Relaxed structures: P63/mmc Mg(0001) on C2/m In2Si2O7(110)

12 cells of Mg(0001) on 4 of In2Si2O7(110), with [11-20] along [001]; the film is strained by +0.0% and −1.1% in the plane and +0.4% along its normal. The learned potential PET-MAD placed the film on the substrate, for up to three pairs of terminations. DFT then relaxed up to 6 Å on each side of the interface, with the rest of the substrate held and the rest of the film rigid, and the same atoms of each slab alone.

The interface (In32Mg60O112Si32), relaxed in r2SCAN+rVV10:
236
Lattice="-9.4083 0 0 -3.2356 -10.7839 0 0 0 46.08" pbc="T T F"
O -8.358 -8.148 7.094
O -3.654 -8.148 7.094
O -9.093 -2.756 7.094
O -4.389 -2.756 7.094
O -9.998 -10.407 7.315
O -5.294 -10.407 7.315
O -10.733 -5.015 7.315
O -6.028 -5.015 7.315
In -6.969 -6.784 7.779
In -2.265 -6.784 7.779
In -7.703 -1.392 7.779
In -2.999 -1.392 7.779
Si -9.255 -9.142 8.032
Si -4.551 -9.142 8.032
Si -9.989 -3.75 8.032
Si -5.285 -3.75 8.032
O -10.356 -8.143 8.786
O -5.652 -8.143 8.786
O -6.386 -2.751 8.786
O -1.682 -2.751 8.786
O -8.292 -9.728 9.214
O -3.588 -9.728 9.214
O -9.026 -4.336 9.214
O -4.322 -4.336 9.214
O -7.629 -6.52 9.739
O -2.924 -6.52 9.739
O -8.363 -1.128 9.739
O -3.659 -1.128 9.739
Si -12.474 -10.703 10.395
Si -7.77 -10.703 10.395
Si -8.504 -5.311 10.395
Si -3.8 -5.311 10.395
In -10.878 -7.795 10.851
In -6.174 -7.795 10.851
In -6.908 -2.403 10.851
In -2.204 -2.403 10.851
O -9.773 -5.959 11.18
O -5.069 -5.959 11.18
O -5.803 -0.567 11.18
O -1.099 -0.567 11.18
O -11.577 -9.734 11.355
O -6.873 -9.734 11.355
O -7.608 -4.342 11.355
O -2.903 -4.342 11.355
O -9.458 -8.551 12.405
O -4.754 -8.551 12.405
O -7.341 -6.871 12.411
O -2.637 -6.871 12.411
O -10.192 -3.159 12.405
O -5.488 -3.159 12.405
O -8.075 -1.479 12.411
O -3.371 -1.479 12.411
In -10.143 -10.509 12.84
In -5.438 -10.509 12.84
In -10.877 -5.117 12.84
In -6.173 -5.117 12.84
Si -8.536 -7.532 13.29
Si -3.831 -7.532 13.29
Si -9.27 -2.14 13.29
Si -4.566 -2.14 13.29
O -9.458 -6.399 14.022
O -4.754 -6.399 14.022
O -5.488 -1.007 14.022
O -0.784 -1.007 14.022
O -7.79 -8.39 14.432
O -3.086 -8.39 14.432
O -8.525 -2.998 14.432
O -3.821 -2.998 14.432
O -10.827 -10.382 14.841
O -6.123 -10.382 14.841
O -6.857 -4.99 14.841
O -2.153 -4.99 14.841
Si -11.75 -9.249 15.574
Si -7.045 -9.249 15.574
Si -7.78 -3.857 15.574
Si -3.076 -3.857 15.574
In -10.143 -6.272 16.024
In -5.438 -6.272 16.024
In -6.173 -0.88 16.024
In -1.468 -0.88 16.024
O -8.24 -9.909 16.453
O -3.536 -9.909 16.453
O -10.827 -8.23 16.459
O -6.123 -8.23 16.459
O -8.974 -4.517 16.453
O -4.27 -4.517 16.453
O -6.857 -2.838 16.459
O -2.153 -2.838 16.459
O -10.577 -10.764 17.59
O -5.873 -10.764 17.59
O -8.724 -7.051 17.584
O -4.019 -7.051 17.584
O -6.607 -5.372 17.59
O -1.903 -5.372 17.59
O -9.458 -1.66 17.584
O -4.754 -1.66 17.584
In -9.408 -9.01 18.019
In -4.704 -9.01 18.019
In -10.143 -3.618 18.019
In -5.438 -3.618 18.019
Si -7.801 -6.033 18.469
Si -3.097 -6.033 18.469
Si -8.536 -0.641 18.469
Si -3.831 -0.641 18.469
O -7.989 -10.291 19.202
O -3.285 -10.291 19.202
O -8.723 -4.899 19.202
O -4.019 -4.899 19.202
O -7.056 -6.891 19.611
O -2.352 -6.891 19.611
O -7.79 -1.499 19.611
O -3.086 -1.499 19.611
O -10.093 -8.883 20.021
O -5.389 -8.883 20.021
O -6.123 -3.491 20.021
O -1.419 -3.491 20.021
Si -11.015 -7.749 20.753
Si -6.311 -7.749 20.753
Si -7.045 -2.357 20.753
Si -2.341 -2.357 20.753
In -8.674 -10.165 21.203
In -3.97 -10.165 21.203
In -9.408 -4.773 21.203
In -4.704 -4.773 21.203
O -7.506 -8.41 21.632
O -2.801 -8.41 21.632
O -10.093 -6.731 21.638
O -5.389 -6.731 21.638
O -8.24 -3.018 21.632
O -3.536 -3.018 21.632
O -6.123 -1.339 21.638
O -1.419 -1.339 21.638
O -5.128 -9.281 22.762
O -7.999 -5.513 22.764
O -10.556 -3.927 22.846
O -5.853 -3.905 22.794
O -8.744 -0.144 22.794
O -9.803 -9.341 22.867
O -3.293 -5.532 22.855
O -4.002 -0.122 22.922
In -8.67 -7.487 23.148
In -3.99 -7.506 23.176
In -9.452 -2.106 23.197
In -4.701 -2.107 23.163
Si -11.081 -9.908 23.701
Si -6.305 -9.835 23.747
Si -7.105 -4.478 23.661
Si -2.379 -4.503 23.743
O -7.168 -8.559 24.307
O -8.021 -3.287 24.308
O -3.277 -3.275 24.344
O -11.978 -8.709 24.352
O -6.458 -5.339 24.884
O -5.458 -10.499 24.983
O -1.75 -5.296 25.028
O -7.305 -0.004 24.979
O -4.775 -7.371 25.142
O -9.447 -7.284 25.09
O -5.619 -2.062 25.076
O -0.796 -1.893 25.228
Si -6.077 -0.676 25.785
Si -5.466 -6.108 25.888
Si -10.054 -6.036 25.947
O -8.013 -10.55 25.977
Si -1.462 -0.653 26.049
In -7.972 -8.418 26.281
In -4.054 -3.105 26.325
In -8.57 -2.944 26.349
In -3.204 -8.39 26.373
O -4.294 -5.206 26.517
O -8.864 -5.082 26.47
O -3.526 -10.654 26.904
O -10.698 -6.585 27.349
O -6.314 -6.484 27.253
O -2.501 -0.967 27.305
O -6.532 -0.904 27.35
Mg -4.371 -0.022 27.948
Mg -7.745 -5.304 28.122
Mg -11.247 -10.663 28.192
Mg -4.718 -5.206 28.494
Mg -9.677 -7.896 28.597
Mg -6.259 -2.474 28.579
Mg -4.711 -10.578 28.672
Mg -6.317 -7.944 28.654
Mg -1.594 -5.189 28.737
Mg -2.871 -2.473 28.739
Mg -3.224 -7.888 29.063
Mg -9.292 -2.66 29.068
Mg -9.492 -9.75 30.989
Mg -6.395 -4.317 30.979
Mg -6.393 -9.742 31.064
Mg -7.948 -7.04 31.069
Mg -3.22 -4.359 31.14
Mg -4.68 -1.625 31.077
Mg -3.194 -9.801 31.212
Mg -4.87 -7.001 31.23
Mg -7.772 -1.595 31.23
Mg -11.024 -7.038 31.303
Mg -9.448 -4.424 31.266
Mg -1.565 -1.636 31.278
Mg -11.062 -10.636 33.697
Mg -7.926 -10.636 33.697
Mg -4.79 -10.636 33.697
Mg -9.469 -7.94 33.697
Mg -6.333 -7.94 33.697
Mg -3.197 -7.94 33.697
Mg -7.876 -5.244 33.697
Mg -4.74 -5.244 33.697
Mg -1.604 -5.244 33.697
Mg -9.419 -2.548 33.697
Mg -6.283 -2.548 33.697
Mg -3.147 -2.548 33.697
Mg -9.494 -9.741 36.3
Mg -6.358 -9.741 36.3
Mg -3.222 -9.741 36.3
Mg -11.037 -7.045 36.3
Mg -7.901 -7.045 36.3
Mg -4.765 -7.045 36.3
Mg -9.444 -4.349 36.3
Mg -6.308 -4.349 36.3
Mg -3.172 -4.349 36.3
Mg -7.851 -1.653 36.3
Mg -4.715 -1.653 36.3
Mg -1.579 -1.653 36.3
Mg -11.06 -10.635 38.924
Mg -7.924 -10.635 38.924
Mg -4.788 -10.635 38.924
Mg -9.467 -7.939 38.924
Mg -6.331 -7.939 38.924
Mg -3.195 -7.939 38.924
Mg -7.875 -5.243 38.924
Mg -4.738 -5.243 38.924
Mg -1.602 -5.243 38.924
Mg -9.418 -2.547 38.924
Mg -6.282 -2.547 38.924
Mg -3.145 -2.547 38.924

The strained slab of P63/mmc Mg(0001) alone (Mg60), relaxed in r2SCAN+rVV10:
60
Lattice="-9.4083 0 0 -3.2356 -10.7839 0 0 0 24" pbc="T T F"
Mg -11.055 -10.636 6.776
Mg -7.919 -10.636 6.775
Mg -4.781 -10.634 6.777
Mg -9.462 -7.939 6.782
Mg -6.326 -7.94 6.776
Mg -3.189 -7.939 6.776
Mg -7.869 -5.244 6.778
Mg -4.732 -5.243 6.776
Mg -1.597 -5.243 6.775
Mg -9.412 -2.549 6.777
Mg -6.276 -2.547 6.776
Mg -3.139 -2.547 6.777
Mg -9.49 -9.75 9.4
Mg -6.354 -9.75 9.399
Mg -3.217 -9.75 9.4
Mg -11.033 -7.053 9.399
Mg -7.896 -7.053 9.401
Mg -4.761 -7.054 9.399
Mg -9.44 -4.359 9.401
Mg -6.304 -4.357 9.399
Mg -3.168 -4.357 9.401
Mg -7.848 -1.662 9.4
Mg -4.711 -1.661 9.399
Mg -1.575 -1.661 9.399
Mg -11.052 -10.639 11.999
Mg -7.916 -10.639 11.999
Mg -4.78 -10.639 11.999
Mg -9.459 -7.943 11.999
Mg -6.323 -7.943 11.999
Mg -3.187 -7.943 11.999
Mg -7.866 -5.247 11.999
Mg -4.73 -5.247 11.999
Mg -1.594 -5.247 11.999
Mg -9.409 -2.551 11.999
Mg -6.273 -2.551 11.999
Mg -3.137 -2.551 11.999
Mg -9.484 -9.744 14.601
Mg -6.348 -9.744 14.601
Mg -3.212 -9.744 14.601
Mg -11.027 -7.048 14.601
Mg -7.891 -7.048 14.601
Mg -4.755 -7.048 14.601
Mg -9.434 -4.352 14.601
Mg -6.298 -4.352 14.601
Mg -3.162 -4.352 14.601
Mg -7.841 -1.656 14.601
Mg -4.705 -1.656 14.601
Mg -1.569 -1.656 14.601
Mg -11.05 -10.638 17.225
Mg -7.914 -10.638 17.225
Mg -4.778 -10.638 17.225
Mg -9.458 -7.942 17.225
Mg -6.322 -7.942 17.225
Mg -3.185 -7.942 17.225
Mg -7.865 -5.246 17.225
Mg -4.729 -5.246 17.225
Mg -1.593 -5.246 17.225
Mg -9.408 -2.55 17.225
Mg -6.272 -2.55 17.225
Mg -3.136 -2.55 17.225
